Relaxed structures: P-4m2 AlGaAs2(100) [zincblende (110)] on Cc Cu2GeSe3(010)

2 cells of AlGaAs2(100) on 1 of Cu2GeSe3(010), with [01-1] along [100]; the film is strained by −1.6% and −2.8% in the plane and +1.5% along its normal. The learned potential PET-MAD placed the film on the substrate, for up to three pairs of terminations. DFT then relaxed up to 6 Å on each side of the interface, with the rest of the substrate held and the rest of the film rigid, and the same atoms of each slab alone.

The interface (12 Al, 24 As, 16 Cu, 12 Ga, 8 Ge and 24 Se atoms), relaxed in r2SCAN+rVV10:
96
Lattice="6.7544 0 0 2.2289 6.4211 0 0 0 60.48" pbc="T T F"
Se 4.342 0.842 7.048
Se 2.066 3.983 7.142
Ge 4.053 3.005 7.813
Cu 8.474 6.187 7.94
Cu 3.401 0.118 9.142
Cu 7.79 3.293 9.219
Se 1.08 0.874 9.287
Se 5.524 4.112 9.25
Ge 6.646 0.155 11.188
Se 4.372 0.816 11.227
Cu 4.47 3.204 11.213
Se 2.186 4.075 11.212
Cu 3.364 0 13.225
Se 1.094 0.86 13.217
Ge 7.739 3.352 13.241
Se 5.472 4.036 13.215
Cu 6.667 0.034 15.131
Se 4.432 0.865 15.171
Cu 4.404 3.244 15.199
Se 2.169 4.075 15.159
Ge 3.247 0.141 17.088
Se 0.981 0.826 17.114
Cu 7.855 3.211 17.105
Se 5.585 4.07 17.113
Cu 6.741 0 19.116
Se 4.471 0.86 19.108
Ge 4.362 3.352 19.133
Se 2.095 4.036 19.107
Cu 3.29 0.034 21.023
Se 1.054 0.865 21.063
Cu 7.782 3.244 21.09
Se 5.546 4.075 21.05
Ge 6.624 0.141 22.98
Se 4.358 0.826 23.006
Cu 4.478 3.211 22.997
Se 2.208 4.07 23.005
Cu 3.36 0.007 25.012
Se 1.092 0.861 25.004
Ge 7.734 3.356 25.018
Se 5.474 4.045 24.981
Cu 6.643 0.009 26.903
Cu 4.396 3.237 26.938
Se 2.171 4.056 26.933
Se 4.427 0.869 26.966
Se 1.07 0.867 28.834
Ge 3.377 0.093 28.936
Cu 7.835 3.279 28.905
Se 5.566 4.083 28.856
As 2.178 4.077 30.81
Al 0.071 0.032 30.893
As 4.548 0.946 30.902
Al 4.455 3.404 30.905
Ga 3.394 0.113 32.93
As 1.124 0.94 32.896
Ga 1.199 3.371 32.89
As 5.645 4.113 32.907
Al 0.051 0.128 34.932
As 4.523 0.925 34.934
Al 4.535 3.347 34.937
As 2.258 4.135 34.948
Ga 3.42 0.133 36.967
As 1.137 0.923 36.966
Ga 7.912 3.344 36.967
As 5.628 4.134 36.966
Al 0.053 0.123 38.995
As 4.533 0.915 38.995
Al 4.544 3.334 38.995
As 2.27 4.126 38.995
Ga 3.42 0.133 41.023
As 1.137 0.923 41.023
Ga 7.912 3.344 41.023
As 5.628 4.134 41.023
Al 0.053 0.123 43.051
As 4.533 0.915 43.051
Al 4.544 3.334 43.051
As 2.27 4.126 43.051
Ga 3.42 0.133 45.08
As 1.137 0.923 45.079
Ga 7.912 3.344 45.08
As 5.628 4.134 45.079
Al 0.053 0.123 47.108
As 4.533 0.915 47.108
Al 4.544 3.334 47.108
As 2.27 4.126 47.108
Ga 3.413 0.107 49.107
Ga 7.904 3.317 49.107
As 1.118 0.888 49.162
As 5.61 4.099 49.162
As 4.535 0.912 51.126
As 2.272 4.123 51.126
Al 0.064 0.124 51.27
Al 4.556 3.334 51.27
Ga 7.569 3.081 52.733
Ga 5.307 6.291 52.733
As 0.992 0.8 53.447
As 5.484 4.01 53.447

The strained slab of P-4m2 AlGaAs2(100) [zincblende (110)] alone (12 Al, 24 As and 12 Ga atoms), relaxed in r2SCAN+rVV10:
48
Lattice="6.7544 0 0 2.2289 6.4211 0 0 0 35.84" pbc="T T F"
As 4.342 0.798 6.501
As 2.079 4.009 6.5
Al 4.182 3.091 7.181
Al 8.674 6.301 7.181
Ga 3.433 0.137 8.7
Ga 1.17 3.347 8.7
As 1.134 0.915 8.809
As 5.626 4.126 8.809
Al 6.785 0.117 10.841
As 4.496 0.903 10.798
Al 4.521 3.328 10.841
As 2.233 4.114 10.798
Ga 3.413 0.127 12.852
As 1.129 0.917 12.851
Ga 7.904 3.338 12.852
As 5.621 4.128 12.851
Al 0.045 0.117 14.88
As 4.526 0.909 14.88
Al 4.537 3.328 14.88
As 2.263 4.12 14.88
Ga 3.413 0.127 16.908
As 1.129 0.917 16.908
Ga 7.904 3.338 16.908
As 5.621 4.128 16.908
Al 0.045 0.117 18.936
As 4.526 0.909 18.936
Al 4.537 3.328 18.936
As 2.263 4.12 18.936
Ga 3.413 0.127 20.965
As 1.129 0.917 20.964
Ga 7.904 3.338 20.965
As 5.621 4.128 20.964
Al 0.045 0.117 22.993
As 4.526 0.909 22.993
Al 4.537 3.328 22.993
As 2.263 4.12 22.993
Ga 3.405 0.1 24.992
As 1.111 0.882 25.047
Ga 7.897 3.311 24.992
As 5.603 4.093 25.047
As 4.528 0.906 27.011
As 2.265 4.117 27.011
Al 0.057 0.118 27.155
Al 4.549 3.328 27.155
Ga 7.562 3.075 28.618
Ga 5.299 6.285 28.618
As 0.985 0.794 29.332
As 5.476 4.004 29.332

The interface (12 Al, 24 As, 16 Cu, 12 Ga, 8 Ge and 24 Se atoms), relaxed in r2SCAN+rVV10:
96
Lattice="6.7544 0 0 2.2289 6.4211 0 0 0 60.48" pbc="T T F"
Se 4.342 0.842 7.041
Se 2.066 3.983 7.136
Ge 4.053 3.005 7.806
Cu 8.474 6.187 7.934
Cu 3.401 0.118 9.135
Cu 7.79 3.293 9.212
Se 5.524 4.112 9.244
Se 1.08 0.874 9.28
Ge 6.646 0.155 11.181
Se 4.372 0.816 11.221
Cu 4.47 3.204 11.207
Se 2.186 4.075 11.206
Cu 3.364 0 13.219
Se 1.094 0.86 13.21
Ge 7.739 3.352 13.235
Se 5.472 4.036 13.209
Cu 6.667 0.034 15.125
Se 4.432 0.865 15.165
Cu 4.404 3.244 15.192
Se 2.169 4.075 15.152
Ge 3.247 0.141 17.082
Se 0.981 0.826 17.108
Cu 7.855 3.211 17.099
Se 5.585 4.07 17.107
Cu 6.741 0 19.11
Se 4.471 0.86 19.102
Ge 4.362 3.352 19.127
Se 2.095 4.036 19.101
Cu 3.29 0.034 21.016
Se 5.546 4.075 21.044
Se 1.054 0.865 21.056
Cu 7.782 3.244 21.084
Ge 6.624 0.141 22.974
Se 4.358 0.826 23
Cu 4.478 3.211 22.99
Se 2.208 4.07 22.998
Cu 3.358 0.008 25.003
Se 1.089 0.861 25.002
Ge 7.732 3.355 25.008
Se 5.472 4.044 24.978
Cu 6.645 0.014 26.911
Cu 4.402 3.24 26.944
Se 2.174 4.059 26.917
Se 4.423 0.868 26.96
Se 1.061 0.869 28.839
Ge 3.362 0.086 28.92
Cu 7.822 3.274 28.87
Se 5.561 4.078 28.862
As 2.145 4.055 30.788
Ga 0.051 0.009 30.92
As 4.537 0.942 30.889
Ga 4.426 3.399 30.934
Al 3.393 0.116 32.918
As 1.124 0.934 32.908
Al 1.179 3.359 32.883
As 5.637 4.121 32.92
Ga 6.79 0.123 34.938
As 4.505 0.919 34.933
Ga 4.519 3.343 34.943
As 2.237 4.125 34.941
Al 3.412 0.126 36.967
As 1.137 0.918 36.967
Al 7.903 3.337 36.967
As 5.629 4.129 36.967
Ga 6.779 0.137 38.996
As 4.496 0.927 38.995
Ga 4.516 3.347 38.996
As 2.233 4.137 38.995
Al 3.412 0.126 41.024
As 1.137 0.918 41.024
Al 7.903 3.337 41.024
As 5.629 4.129 41.024
Ga 6.779 0.137 43.052
As 4.496 0.927 43.052
Ga 4.516 3.347 43.052
As 2.233 4.137 43.052
Al 3.412 0.126 45.08
As 1.137 0.918 45.08
Al 7.903 3.337 45.08
As 5.629 4.129 45.08
Ga 6.779 0.137 47.109
As 4.496 0.927 47.108
Ga 4.516 3.347 47.109
As 2.233 4.137 47.108
Al 3.397 0.127 49.117
Al 7.888 3.337 49.117
As 1.114 0.916 49.153
As 5.606 4.127 49.153
As 4.502 0.919 51.142
As 2.239 4.13 51.142
Ga 6.801 0.141 51.254
Ga 4.538 3.351 51.254
Al 7.547 3.1 52.774
Al 5.284 6.311 52.774
As 0.953 0.806 53.451
As 5.444 4.017 53.451

The strained slab of P-4m2 AlGaAs2(100) [zincblende (110)] alone (12 Al, 24 As and 12 Ga atoms), relaxed in r2SCAN+rVV10:
48
Lattice="6.7544 0 0 2.2289 6.4211 0 0 0 35.84" pbc="T T F"
As 4.34 0.799 6.511
As 2.076 4.009 6.51
Ga 4.162 3.08 7.224
Ga 8.656 6.291 7.224
Al 3.412 0.124 8.687
Al 7.904 3.335 8.687
As 1.13 0.914 8.829
As 5.62 4.124 8.828
Ga 6.764 0.108 10.846
As 4.47 0.889 10.791
Ga 4.501 3.318 10.847
As 2.206 4.1 10.792
Al 3.403 0.123 12.847
As 1.129 0.916 12.846
Al 7.895 3.334 12.847
As 5.621 4.126 12.846
Ga 6.77 0.134 14.875
As 4.487 0.924 14.874
Ga 4.507 3.344 14.875
As 2.224 4.134 14.874
Al 3.403 0.123 16.903
As 1.129 0.916 16.903
Al 7.895 3.334 16.903
As 5.621 4.126 16.903
Ga 6.77 0.134 18.932
As 4.487 0.924 18.931
Ga 4.507 3.344 18.932
As 2.224 4.134 18.931
Al 3.403 0.123 20.96
As 1.129 0.916 20.959
Al 7.895 3.334 20.96
As 5.621 4.126 20.959
Ga 6.77 0.134 22.988
As 4.487 0.924 22.987
Ga 4.507 3.344 22.988
As 2.224 4.134 22.987
Al 3.388 0.124 24.996
As 1.105 0.913 25.032
Al 7.88 3.335 24.996
As 5.597 4.124 25.032
As 4.494 0.916 27.021
As 2.231 4.127 27.021
Ga 6.792 0.138 27.133
Ga 4.53 3.349 27.133
Al 7.538 3.097 28.653
Al 5.276 6.308 28.653
As 0.944 0.803 29.33
As 5.436 4.014 29.33
